Relaxed structures from a DFT study of an ordered monolayer of the sulfonic acid C12H26O3S (R-SO3H → RSO3* + H*, R = dodecyl, H* on a surface anion) on bare monoclinic ZrO2(-111)

They can include metastable forms, forms that only their symmetry keeps from distorting, and reference structures, such as a clean host or a free molecule. Many lattices were held, and may come from another functional. Learned potentials proposed many of the starting structures, and made any amorphous part.

A slab (24 C, 52 H, 30 O, 2 S and 12 Zr atoms), relaxed in rev-vdW-DF2 with the first 12 atoms held:
120
Lattice="6.3199 3.705 0 -5.6504 3.705 0 0 0 48" pbc="T T F"
O -3.968 3.232 1
O 5.032 4.147 1.446
O -1.214 4.237 1.537
Zr -2.443 2.347 1.899
O 2.582 4.364 1.926
O 1.8 2.027 2.142
Zr 3.832 2.599 2.155
Zr 0.589 0.353 2.428
Zr 0.657 3.833 2.431
O 0.226 5.848 2.948
O -0.562 2.257 3.149
O -3.377 3.098 3.498
O 3.755 2.932 4.142
O 1.039 3.893 4.53
O 0.258 0.313 4.748
Zr -0.112 5.775 5.075
Zr -0.268 2.297 5.333
O -1.392 4.166 5.3
O -2.234 1.721 5.532
Zr -3.361 3.546 5.512
Zr 2.817 3.856 5.773
O 1.816 1.858 6.13
O 1.648 5.681 6.3
O 4.566 3.003 6.642
O -0.306 2.625 7.403
O -3.039 3.491 7.746
O 2.516 3.8 7.898
Zr 1.462 1.717 8.245
O 0.008 5.147 8.547
Zr 1.96 5.717 8.532
O 0.21 0.135 8.585
Zr 4.508 3.229 8.693
Zr -1.245 3.622 9.007
O -2.392 5.426 9.257
O -2.321 1.573 9.501
O 0.577 2.783 9.814
H 3.945 5.249 10.492
H 0.638 2.389 10.714
O 1.666 5.772 10.698
O 5.099 3.078 10.933
O -1.579 3.729 11.079
O 0.808 0.68 11.434
S 0.846 6.782 11.462
S -1.563 3.264 12.521
O -2.373 2.052 12.631
H -3.378 4.682 12.852
O -0.201 3.173 13.031
H -1.83 5.52 13.001
H 0.37 5.239 13.191
C 0.816 6.246 13.168
C -2.385 4.624 13.321
H 1.888 6.141 13.412
H -0.139 0.885 13.745
H 4.697 3.677 13.677
C 5.75 3.608 13.996
C -2.475 4.522 14.836
H 1.413 2.067 14.898
H 2.924 2.955 14.979
H -2.999 3.593 15.129
H -1.465 4.465 15.28
C 2.42 2.043 15.353
C 5.799 3.45 15.522
H 4.065 4.716 15.747
H -0.726 1.873 15.787
H -0.335 6.215 15.845
H -5.123 3.395 15.872
C -1.225 0.956 16.153
H 0.55 3.397 16.831
C 2.299 2.132 16.87
H 2.073 4.28 16.871
H 1.778 1.238 17.262
H 3.308 2.118 17.328
C 1.555 3.397 17.294
C -1.294 1.002 17.68
H -3.039 2.28 17.724
H -1.51 3.153 17.762
H -0.273 0.976 18.107
H 4.514 3.806 18.067
C -2.024 2.26 18.167
H -0.331 4.839 18.721
C 1.418 3.569 18.803
H 1.196 5.721 18.751
H 0.896 2.693 19.232
C 0.674 4.847 19.188
H 2.424 3.574 19.267
C -2.141 2.396 19.687
H -3.891 3.669 19.662
H -2.365 4.549 19.696
H -1.129 2.39 20.137
C -2.881 3.666 20.116
H 3.663 5.215 20.1
H 4.434 2.609 20.604
H 0.312 7.192 20.634
C 0.53 5.041 20.696
H 0.007 4.169 21.13
C -0.213 6.322 21.073
H 1.534 5.048 21.161
H 0.888 1.406 21.577
H 2.416 2.284 21.609
C -3.013 3.835 21.632
C 1.896 1.406 22.036
H -3.534 2.957 22.059
H -2.006 3.836 22.091
H -1.244 1.264 22.489
H 3.548 4.095 22.467
C -0.361 6.527 22.581
C 4.548 4.11 22.942
H -0.889 5.66 23.021
H 0.641 6.535 23.05
C 1.759 1.586 23.55
H -0.01 2.867 23.526
H 1.525 3.759 23.553
C 1.013 2.863 23.939
H -4.409 4.412 23.975
H -2.884 5.295 24.007
C 4.398 4.335 24.446
H 3.862 5.273 24.662
H -0.938 0.686 24.939
H 3.837 3.512 24.918
H 0.931 2.969 25.032

A slab (24 C, 52 H, 30 O, 2 S and 12 Zr atoms), relaxed in rev-vdW-DF2 with the first 12 atoms held:
120
Lattice="6.3199 3.705 0 -5.6504 3.705 0 0 0 48" pbc="T T F"
O -3.968 3.232 1
O 5.032 4.147 1.446
O -1.214 4.237 1.537
Zr -2.443 2.347 1.899
O 2.582 4.364 1.926
O 1.8 2.027 2.142
Zr 3.832 2.599 2.155
Zr 0.589 0.353 2.428
Zr 0.657 3.833 2.431
O 0.226 5.848 2.948
O -0.562 2.257 3.149
O -3.377 3.098 3.498
O 3.763 2.942 4.148
O 1.04 3.914 4.528
O 0.243 0.294 4.751
Zr -0.115 5.777 5.087
Zr -0.275 2.297 5.305
O -1.397 4.163 5.273
Zr -3.359 3.549 5.513
O -2.237 1.719 5.555
Zr 2.813 3.843 5.785
O 1.794 1.863 6.058
O 1.663 5.678 6.335
O 4.546 2.976 6.676
O -0.287 2.629 7.371
O -3.045 3.662 7.741
O 2.428 3.684 7.903
Zr 1.423 1.742 8.188
Zr 1.984 5.686 8.527
O -5.439 3.82 8.564
O -0.035 5.112 8.643
Zr 4.539 3.322 8.727
Zr -1.266 3.502 9.031
O -2.307 1.579 9.123
O -2.479 5.467 9.535
O 0.506 2.669 9.836
H -2.57 5.389 10.509
H 0.509 2.149 10.68
O 1.727 5.777 10.707
O 5.159 3.109 10.954
O -1.718 3.603 11.101
O 0.889 0.678 11.447
S 0.912 6.779 11.476
S -1.557 3.288 12.589
O -0.145 3.227 12.942
H -3.304 4.795 12.895
H -1.721 5.607 12.935
O -2.365 2.142 12.957
H 0.414 5.28 13.236
C 0.883 6.275 13.193
C -2.289 4.743 13.316
H 1.955 6.152 13.423
H -0.026 0.937 13.715
H 4.796 3.752 13.717
C 5.855 3.675 14.008
C -2.335 4.713 14.836
H 1.535 2.23 14.885
H 3.03 3.149 14.926
H -2.834 3.788 15.176
C 2.549 2.237 15.326
H -1.313 4.691 15.254
C 5.948 3.569 15.537
H -0.575 2 15.764
H 4.219 4.842 15.762
H -4.963 3.53 15.858
H -0.169 6.343 15.907
C -1.067 1.089 16.153
C 2.448 2.347 16.842
H 0.677 3.583 16.818
H 2.187 4.491 16.826
H 1.947 1.45 17.252
H 3.462 2.356 17.287
C 1.69 3.604 17.264
C -1.115 1.162 17.682
H -2.881 2.409 17.733
H -1.368 3.311 17.742
H -0.088 1.159 18.095
H 4.714 3.963 18.09
C -1.86 2.413 18.163
H -0.192 5.025 18.719
H 1.322 5.929 18.72
C 1.576 3.781 18.774
H 1.074 2.898 19.214
H 2.589 3.802 19.22
C 0.82 5.049 19.168
C -1.961 2.564 19.683
H -3.731 3.811 19.672
H -2.217 4.714 19.676
H -2.46 1.674 20.111
H -0.945 2.576 20.122
C -2.714 3.827 20.112
H 4.587 2.784 20.613
H 6.103 3.684 20.619
C 0.702 5.242 20.678
H 0.2 4.361 21.122
H 1.715 5.264 21.124
C -0.053 6.512 21.067
H 1.057 1.555 21.586
H 2.573 2.454 21.593
C -2.827 4.007 21.628
C 2.07 1.572 22.032
H -3.331 3.126 22.069
H -1.814 4.026 22.073
H -1.091 1.449 22.482
H 3.712 4.263 22.48
C -0.182 6.716 22.576
C 4.716 4.291 22.943
H -0.692 5.844 23.025
H 0.827 6.738 23.031
C 1.949 1.762 23.546
H 0.166 3.024 23.529
H 1.693 3.932 23.54
C 1.192 3.033 23.934
H 1.446 0.88 23.984
H 2.96 1.78 23.992
C 4.581 4.519 24.447
H -2.279 1.75 24.667
H -0.751 0.879 24.93
H 4.03 3.694 24.928
H 1.117 3.144 25.027

A slab (12 C, 26 H, 27 O, 1 S and 12 Zr atoms), relaxed in rev-vdW-DF2 with the first 12 atoms held:
78
Lattice="6.3199 3.705 0 -5.6504 3.705 0 0 0 48" pbc="T T F"
O -3.968 3.232 1
O 5.032 4.147 1.446
O -1.214 4.237 1.537
Zr -2.443 2.347 1.899
O 2.582 4.364 1.926
O 1.8 2.027 2.142
Zr 3.832 2.599 2.155
Zr 0.589 0.353 2.428
Zr 0.657 3.833 2.431
O 0.226 5.848 2.948
O -0.562 2.257 3.149
O -3.377 3.098 3.498
O 3.768 2.971 4.149
O 1.05 3.912 4.525
O 0.247 0.308 4.75
Zr -0.118 5.779 5.09
O -1.407 4.171 5.216
Zr -0.266 2.306 5.297
Zr -3.368 3.568 5.507
O -2.218 1.729 5.605
Zr 2.817 3.849 5.802
O 1.795 1.881 6.097
O 1.655 5.677 6.326
O 4.53 2.93 6.696
O -0.215 2.82 7.337
O -3.042 3.64 7.663
O 2.461 3.754 7.95
Zr 1.514 1.776 8.257
O 0.208 0.204 8.473
Zr 2.015 5.769 8.519
Zr 4.516 3.313 8.762
O 0.074 5.178 8.792
Zr -1.26 3.566 8.867
O -2.291 1.683 9.199
O -2.381 5.379 9.383
O 0.394 2.648 9.922
H 0.412 2.071 10.725
O 1.864 6.198 10.707
O 5.191 3.336 10.917
S 0.87 6.914 11.571
H -0.129 4.234 11.709
O 0.72 0.783 12.045
H -1.4 5.158 12.541
H -1.558 2.194 12.685
C -0.396 4.717 12.665
C 0.612 5.827 12.963
H 1.612 5.43 13.195
C -1.554 2.672 13.683
H 0.56 3.11 13.747
H 3.67 3.81 13.727
H -2.514 3.218 13.771
C -0.395 3.666 13.778
H 0.284 6.472 13.792
H -0.488 1.074 14.655
C 3.722 4.278 14.732
C -1.459 1.593 14.764
H 2.674 1.689 14.766
H -0.434 4.169 14.764
H 2.759 4.805 14.874
H -0.839 6.373 15.698
H -1.432 2.074 15.762
C 2.706 2.168 15.765
C 3.842 3.191 15.803
H -4.028 3.323 15.806
H 1.738 2.692 15.879
H -1.866 4.262 16.734
H 3.871 3.668 16.803
C -3.976 3.783 16.813
C -2.831 4.795 16.844
H 1.251 4.909 16.815
H 0.713 0.608 16.955
H -2.882 2.155 17.719
H -2.797 5.279 17.84
C 1.327 5.373 17.813
C -3.846 2.678 17.863
H 0.36 5.86 18.024
H 1.462 4.564 18.548
H -3.796 3.135 18.868

A slab (12 C, 26 H, 27 O, 1 S and 12 Zr atoms), relaxed in rev-vdW-DF2 with the first 12 atoms held:
78
Lattice="6.3199 3.705 0 -5.6504 3.705 0 0 0 48" pbc="T T F"
O -3.968 3.232 1
O 5.032 4.147 1.446
O -1.214 4.237 1.537
Zr -2.443 2.347 1.899
O 2.582 4.364 1.926
O 1.8 2.027 2.142
Zr 3.832 2.599 2.155
Zr 0.589 0.353 2.428
Zr 0.657 3.833 2.431
O 0.226 5.848 2.948
O -0.562 2.257 3.149
O -3.377 3.098 3.498
O 3.769 2.967 4.138
O 1.047 3.917 4.523
O 0.244 0.313 4.753
Zr -0.099 5.778 5.058
O -1.398 4.168 5.22
Zr -0.273 2.315 5.344
Zr -3.36 3.576 5.518
O -2.217 1.725 5.624
Zr 2.795 3.86 5.767
O 1.798 1.879 6.084
O 1.656 5.697 6.317
O 4.524 2.907 6.641
O -0.211 2.833 7.399
O -2.993 3.645 7.712
O 2.449 3.767 7.873
Zr 1.518 1.782 8.251
O 0.223 0.185 8.401
Zr 2.068 5.759 8.511
Zr 4.55 3.317 8.607
O 0.127 5.212 8.949
Zr -1.239 3.606 9.022
O -2.24 1.579 9.144
O -2.342 5.484 9.328
O 0.488 2.613 9.927
O -4.211 2.781 10.61
H 0.62 2.235 10.821
O -1.925 3.483 11.19
H 3.512 4.161 11.628
S -3.329 3.351 11.678
O -3.89 4.573 12.228
H -1.404 1.144 12.477
C 3.854 4.57 12.597
H -1.044 5.597 12.56
C 3.039 5.811 12.953
H 1.979 5.568 13.136
H -0.294 3.333 13.573
C -0.962 6.056 13.563
H 2.669 3.104 13.656
C 3.698 3.507 13.688
H 0.066 6.456 13.651
H -2.881 2.613 13.845
H -2.244 4.632 14.543
H 0.382 1.085 14.614
C -0.241 3.804 14.575
C -1.201 4.992 14.635
H 3.823 3.98 14.682
H 0.799 4.166 14.686
C 0.427 1.556 15.615
H -1.561 2.399 15.567
H -1.135 5.461 15.637
H 1.47 1.905 15.735
C -0.517 2.758 15.657
H 1.674 6.243 15.672
H 5.393 3.873 16.576
C 0.117 0.517 16.694
C -4.596 3.016 16.67
H -0.455 3.238 16.653
H 2.294 3.972 16.704
H -3.551 3.36 16.793
H 0.358 5.342 17.619
H 0.165 0.998 17.69
C 2.342 4.468 17.688
C 1.406 5.675 17.74
H 3.389 4.772 17.854
H 2.086 3.717 18.452
H 1.462 6.148 18.737

A slab (12 C, 26 H, 27 O, 1 S and 12 Zr atoms), relaxed in rev-vdW-DF2 with the first 12 atoms held:
78
Lattice="6.3199 3.705 0 -5.6504 3.705 0 0 0 48" pbc="T T F"
O -3.968 3.232 1
O 5.032 4.147 1.446
O -1.214 4.237 1.537
Zr -2.443 2.347 1.899
O 2.582 4.364 1.926
O 1.8 2.027 2.142
Zr 3.832 2.599 2.155
Zr 0.589 0.353 2.428
Zr 0.657 3.833 2.431
O 0.226 5.848 2.948
O -0.562 2.257 3.149
O -3.377 3.098 3.498
O 3.764 2.951 4.144
O 1.046 3.913 4.526
O 0.245 0.308 4.75
Zr -0.102 5.774 5.06
Zr -0.274 2.306 5.339
O -1.396 4.168 5.251
Zr -3.364 3.566 5.515
O -2.229 1.722 5.592
Zr 2.795 3.855 5.779
O 1.801 1.866 6.092
O 1.65 5.693 6.325
O 4.558 2.953 6.652
O -0.23 2.752 7.389
O -3.037 3.632 7.712
O 2.435 3.735 7.878
Zr 1.503 1.761 8.264
Zr 2.057 5.723 8.532
O 0.251 0.153 8.646
Zr 4.544 3.286 8.629
O 0.092 5.165 8.839
Zr -1.268 3.589 8.995
O -2.226 1.569 9.064
O -2.355 5.466 9.348
O 0.486 2.679 9.915
H 0.437 2.264 10.793
O 2.117 5.993 10.752
O -2.002 3.343 11.108
S -3.018 2.394 11.673
H 0.562 0.764 12.038
O 3.845 4.826 12.102
H 2.17 1.533 12.24
C 1.399 0.922 12.745
H -0.286 3.094 12.865
C -3.663 3.262 13.092
H 1.3 3.68 13.38
H 1.906 6.285 13.525
C 0.428 3.081 13.709
H -2.816 3.337 13.794
H -1.39 5.209 13.837
C 0.874 1.644 13.989
H 0.021 1.073 14.399
H 0.149 5.806 14.443
C -0.711 5.163 14.711
H 1.652 1.648 14.774
H 3.115 3.575 14.906
C -0.23 3.728 14.929
H -1.089 3.101 15.243
H 4.669 4.122 15.524
C 3.794 3.493 15.776
H 0.474 3.706 15.784
C -1.404 5.747 15.943
H 2.015 5.613 15.989
H -2.277 5.117 16.201
H -2.752 2.436 16.65
H -0.72 5.676 16.811
C 2.68 5.518 16.87
H 0.217 0.252 17.046
C 3.113 4.06 17.023
H 2.231 3.439 17.275
H -3.905 4.487 17.782
C -4.782 3.834 17.927
H 3.801 3.972 17.886
C 1.965 6.081 18.099
H 1.079 5.456 18.319
H 0.319 0.5 18.806
H 2.627 5.988 18.979
